Relaxed structures: C2/c CaGa4O7(110) on R-3m Ge4As2Te7(0001)

2 cells of CaGa4O7(110) on 6 of Ge4As2Te7(0001), with [1-10] along [1-210]; the film is strained by +4.3% and −2.5% in the plane and −1.1% along its normal. The learned potential PET-MAD placed the film on the substrate, for up to three pairs of terminations. DFT then relaxed up to 6 Å on each side of the interface, with the rest of the substrate held and the rest of the film rigid, and the same atoms of each slab alone.

The interface (12 As, 12 Ca, 48 Ga, 24 Ge, 84 O and 42 Te atoms), relaxed in r2SCAN+rVV10:
222
Lattice="-8.2846 0 0 2.0711 -10.762 0 0 0 57.6" pbc="T T F"
Te -4.141 -7.174 6.871
Te 0.001 -7.174 6.871
Te -6.212 -3.586 6.871
Te -2.07 -3.586 6.871
Te -8.283 0.001 6.871
Te -4.141 0.001 6.871
As -6.213 -8.37 8.408
As -2.07 -8.37 8.408
As -4.141 -4.783 8.408
As 0.001 -4.783 8.408
As -6.213 -1.196 8.408
As -2.07 -1.196 8.408
Te -4.138 -9.564 10.243
Te 0.004 -9.564 10.243
Te -6.209 -5.977 10.243
Te -2.067 -5.977 10.243
Te -4.138 -2.39 10.243
Te 0.004 -2.39 10.243
Ge -4.142 -7.175 11.908
Ge 0 -7.175 11.908
Ge -6.213 -3.587 11.908
Ge -2.071 -3.587 11.908
Ge -4.142 0 11.908
Ge 0 0 11.908
Te -6.213 -8.37 13.704
Te -2.071 -8.37 13.704
Te -4.142 -4.783 13.704
Te 0 -4.783 13.704
Te -6.213 -1.196 13.704
Te -2.071 -1.196 13.704
Ge -4.142 -9.566 15.417
Ge 0 -9.566 15.417
Ge -6.213 -5.979 15.417
Ge -2.071 -5.979 15.417
Ge -4.142 -2.392 15.417
Ge 0 -2.392 15.417
Te -4.142 -7.175 17.177
Te 0 -7.175 17.177
Te -6.213 -3.587 17.177
Te -2.071 -3.587 17.177
Te -4.142 0 17.177
Te 0 0 17.177
Ge -6.213 -8.37 18.938
Ge -2.071 -8.37 18.938
Ge -4.142 -4.783 18.938
Ge 0 -4.783 18.938
Ge -6.213 -1.196 18.938
Ge -2.071 -1.196 18.938
Te -4.142 -9.566 20.65
Te 0 -9.566 20.65
Te -6.213 -5.979 20.65
Te -2.071 -5.979 20.65
Te -4.142 -2.392 20.65
Te 0 -2.392 20.65
Ge -4.142 -7.175 22.446
Ge 0 -7.175 22.446
Ge -6.213 -3.587 22.446
Ge -2.071 -3.587 22.446
Ge -4.142 0 22.446
Ge 0 0 22.446
Te -2.133 -8.35 24.113
Te -4.148 -4.824 24.123
Te -6.164 -1.221 24.079
Te -2.022 -1.201 24.096
Te -6.244 -8.382 24.182
Te -0.007 -4.81 24.171
As -1.879 -5.904 25.799
As -4.077 -9.732 26.041
As -6.124 -6.28 25.951
As -0.189 -2.243 26.023
As -0.053 -9.6 26.066
As -4.148 -2.219 26.139
Te 1.914 -10.749 27.549
Te -4.1 -7.388 27.46
Te 0.005 -7.234 27.464
Te -6.05 -3.504 27.532
Te -2.03 -3.502 27.578
Te -2.059 -10.711 27.785
O -6.288 -6.094 29.646
O -7 -0.716 29.602
Ga -5.235 -7.52 29.885
Ga -6.19 -2.298 29.886
O -1.319 -9.944 30.108
O -2.247 -4.664 30.194
O -6.231 -8.919 30.469
O -7.284 -3.457 30.774
Ca -0.111 -8.194 30.853
Ca -1.183 -2.878 30.894
O -4.721 -1.863 30.935
Ga -5.52 -10.514 31.043
O -3.79 -7.222 30.988
Ga -6.624 -5.122 31.145
Ga -3.257 -5.445 31.407
Ga -4.304 -0.055 31.378
O -0.623 -0.772 31.809
O -3.903 -10.068 31.917
O -4.935 -4.686 31.909
O 0.45 -6.224 31.967
Ga -3.475 -8.316 32.466
Ga -4.509 -2.94 32.458
O -1.646 -8.266 32.596
O -2.684 -2.874 32.627
O -2.542 -5.69 33.111
O -3.55 -0.279 33.059
Ga -1.725 -0.377 33.197
Ga -0.724 -5.771 33.263
O 0.81 -9.367 33.707
O -0.239 -3.998 33.744
O -4.606 -7.901 33.814
O -5.642 -2.51 33.803
Ga -0.822 -8.585 34.205
Ga -1.855 -3.189 34.224
Ga -5.853 -8.959 34.628
Ga -6.886 -3.576 34.624
O -1.414 -1.436 34.7
O -0.415 -6.844 34.755
Ca -4.007 -5.94 34.947
Ca -5.043 -0.559 34.947
O -5.163 -10.575 35.13
O -6.198 -5.194 35.13
O -1.825 -9.358 35.468
O -2.861 -3.978 35.468
Ga 0.996 -6.463 35.906
Ga -0.04 -1.082 35.906
O -6.367 -8.022 36.128
O -7.403 -2.641 36.128
O -3.315 -7.065 36.812
O -4.351 -1.684 36.812
Ga -2.393 -8.624 37.033
Ga -3.429 -3.243 37.033
O 0.427 -5.727 37.47
O -0.609 -0.346 37.47
O -3.483 -9.893 37.811
O -4.519 -4.512 37.811
Ca -5.674 -9.145 37.993
Ca -6.71 -3.764 37.993
O -1.009 -8.255 38.252
Ga -3.816 -6.127 38.316
O -2.044 -2.873 38.252
Ga -4.851 -0.745 38.316
Ga -0.532 -6.515 38.776
Ga -1.567 -1.134 38.776
O -5.042 -7.207 39.138
O -6.078 -1.826 39.138
O -2.18 -5.72 39.197
O -3.215 -0.339 39.197
Ga -0.704 -9.353 39.729
Ga -1.74 -3.972 39.729
O 1.139 -9.405 39.854
O 0.103 -4.024 39.854
O 0.302 -6.772 40.403
O -0.734 -1.391 40.403
Ga -6.141 -6.835 40.529
Ga -7.176 -1.454 40.529
O -4.663 -10.467 41.059
O -1.8 -8.978 41.121
O -5.699 -5.086 41.059
O -2.836 -3.597 41.121
Ga -6.312 -9.674 41.48
Ga -7.348 -4.293 41.48
Ga -3.028 -10.06 41.942
Ga -4.063 -4.679 41.942
O -5.835 -7.934 42.005
O -6.871 -2.553 42.005
Ca -1.17 -7.041 42.264
Ca -2.205 -1.66 42.264
O -3.361 -6.294 42.447
O -4.396 -0.913 42.447
O 1.012 -10.459 42.785
O -0.023 -5.078 42.785
Ga -4.451 -7.564 43.223
Ga -5.487 -2.183 43.223
O -3.53 -9.123 43.445
O -4.565 -3.742 43.445
O -0.477 -8.165 44.129
O -1.513 -2.784 44.129
Ga 0.444 -9.725 44.35
Ga -0.591 -4.344 44.35
O -5.021 -6.827 44.788
O -6.056 -1.446 44.788
O -1.681 -5.612 45.128
O -2.717 -0.231 45.128
Ca -2.837 -10.246 45.31
Ca -3.872 -4.865 45.31
O -6.456 -9.355 45.57
Ga -0.978 -7.227 45.633
O -7.491 -3.974 45.57
Ga -2.014 -1.846 45.633
Ga -6.016 -7.608 46.062
Ga -7.051 -2.227 46.062
O -2.203 -8.296 46.474
O 0.647 -6.8 46.514
O -3.238 -2.915 46.474
O -0.389 -1.419 46.514
Ga -6.126 -10.428 47.064
Ga -7.162 -5.047 47.064
O -4.291 -10.508 47.158
O -5.327 -5.128 47.158
O -5.178 -7.932 47.663
O -6.214 -2.551 47.663
Ga -3.359 -7.868 47.791
Ga -4.395 -2.487 47.791
O 0.995 -10.005 48.389
O -2.9 -6.153 48.428
O -0.04 -4.625 48.389
O -3.935 -0.772 48.428
Ga -4.629 -5.422 48.866
Ga -5.665 -0.041 48.866
Ga -1.215 -5.736 49.25
Ga -2.251 -0.355 49.25
O -3.086 -8.976 49.299
O -4.121 -3.595 49.299
Ca -6.551 -8.062 49.566
Ca -7.586 -2.681 49.566
O -0.493 -7.339 49.733
O -1.529 -1.958 49.733
O -5.685 -6.166 50.037
O -6.721 -0.785 50.037
Ga -1.499 -8.746 50.113
Ga -2.534 -3.365 50.113
O -0.614 -10.123 50.729
O -1.649 -4.742 50.729

The strained slab of C2/c CaGa4O7(110) alone (12 Ca, 48 Ga and 84 O atoms), relaxed in r2SCAN+rVV10:
144
Lattice="-8.2846 0 0 2.0711 -10.762 0 0 0 34.56" pbc="T T F"
O -6.214 -6.078 6.695
O -7.25 -0.698 6.695
Ga -5.342 -7.451 7.332
Ga -6.378 -2.07 7.332
O -1.148 -10.032 7.379
O -2.184 -4.651 7.379
O -6.34 -8.867 7.686
O -7.376 -3.486 7.686
Ca -0.275 -8.145 7.846
Ca -1.31 -2.764 7.846
O -3.742 -7.226 8.115
O -4.777 -1.845 8.115
Ga -5.617 -10.467 8.175
Ga -6.653 -5.085 8.175
Ga -3.234 -5.403 8.547
Ga -4.269 -0.022 8.547
O -3.929 -10.048 8.988
O 0.46 -6.202 9.031
O -4.964 -4.668 8.988
O -0.576 -0.821 9.031
Ga -3.461 -8.334 9.622
Ga -4.497 -2.954 9.622
O -1.643 -8.252 9.747
O -2.679 -2.87 9.747
O -2.542 -5.686 10.255
O -3.578 -0.305 10.255
Ga -0.708 -5.777 10.355
Ga -1.744 -0.396 10.355
O 0.807 -9.4 10.884
O -4.629 -7.902 10.928
O -0.229 -4.019 10.884
O -5.665 -2.521 10.928
Ga -0.808 -8.588 11.348
Ga -1.844 -3.207 11.348
Ga -5.857 -8.972 11.771
Ga -6.893 -3.591 11.771
O -0.38 -6.842 11.858
O -1.416 -1.461 11.858
Ca -3.999 -5.947 12.089
Ca -5.034 -0.566 12.089
O -5.154 -10.581 12.272
O -6.19 -5.2 12.272
O -1.817 -9.365 12.61
O -2.852 -3.984 12.61
Ga 1.004 -6.469 13.048
Ga -0.031 -1.088 13.048
O -6.359 -8.029 13.27
O -7.394 -2.648 13.27
O -3.306 -7.071 13.954
O -4.342 -1.69 13.954
Ga -2.385 -8.631 14.175
Ga -3.42 -3.25 14.175
O 0.435 -5.733 14.613
O -0.601 -0.352 14.613
O -3.475 -9.899 14.953
O -4.51 -4.518 14.953
Ca -5.665 -9.152 15.135
Ca -6.701 -3.771 15.135
O -1 -8.261 15.394
O -2.036 -2.88 15.394
Ga -3.807 -6.133 15.458
Ga -4.843 -0.752 15.458
Ga -0.523 -6.522 15.918
Ga -1.559 -1.141 15.918
O -5.034 -7.214 16.28
O -2.171 -5.727 16.339
O -6.069 -1.833 16.28
O -3.207 -0.346 16.339
Ga -0.696 -9.359 16.871
Ga -1.731 -3.978 16.871
O 1.147 -9.412 16.996
O 0.112 -4.031 16.996
O 0.31 -6.778 17.545
O -0.725 -1.397 17.545
Ga -6.132 -6.842 17.671
Ga -7.168 -1.461 17.671
O -4.655 -10.473 18.201
O -5.69 -5.092 18.201
O -1.792 -8.984 18.263
O -2.827 -3.603 18.263
Ga -6.304 -9.681 18.622
Ga -7.339 -4.3 18.622
Ga -3.019 -10.067 19.084
O -5.827 -7.941 19.147
Ga -4.055 -4.686 19.084
O -6.862 -2.56 19.147
Ca -1.161 -7.047 19.406
Ca -2.197 -1.666 19.406
O -3.352 -6.301 19.589
O -4.388 -0.92 19.589
O 1.021 -10.466 19.927
O -0.015 -5.085 19.927
Ga -4.443 -7.57 20.365
Ga -5.478 -2.189 20.365
O -3.521 -9.129 20.587
O -4.557 -3.748 20.587
O -0.469 -8.172 21.271
O -1.505 -2.791 21.271
Ga 0.453 -9.731 21.493
Ga -0.583 -4.35 21.493
O -5.012 -6.834 21.93
O -6.048 -1.453 21.93
O -1.673 -5.619 22.27
O -2.708 -0.238 22.27
Ca -2.828 -10.252 22.452
Ca -3.864 -4.871 22.452
O -6.447 -9.361 22.712
O -7.483 -3.981 22.712
Ga -0.97 -7.233 22.775
Ga -2.005 -1.853 22.775
Ga -6.007 -7.615 23.204
Ga -7.043 -2.234 23.204
O -2.194 -8.303 23.616
O -3.23 -2.922 23.616
O 0.656 -6.806 23.656
O -0.38 -1.425 23.656
Ga -6.118 -10.434 24.206
Ga -7.153 -5.053 24.206
O -4.283 -10.515 24.3
O -5.318 -5.134 24.3
O -5.17 -7.938 24.805
O -6.205 -2.557 24.805
Ga -3.351 -7.874 24.933
Ga -4.386 -2.493 24.933
O 1.004 -10.012 25.532
O -0.032 -4.631 25.532
O -2.891 -6.16 25.57
O -3.927 -0.779 25.57
Ga -4.621 -5.429 26.008
Ga -5.657 -0.048 26.008
O -3.077 -8.983 26.441
Ga -1.207 -5.742 26.392
O -4.113 -3.602 26.441
Ga -2.242 -0.361 26.392
Ca -6.542 -8.068 26.708
Ca -7.578 -2.687 26.708
O -0.485 -7.345 26.875
O -1.52 -1.964 26.875
O -5.676 -6.172 27.179
O -6.712 -0.791 27.179
Ga -1.491 -8.753 27.255
Ga -2.526 -3.372 27.255
O -0.605 -10.13 27.871
O -1.641 -4.749 27.871
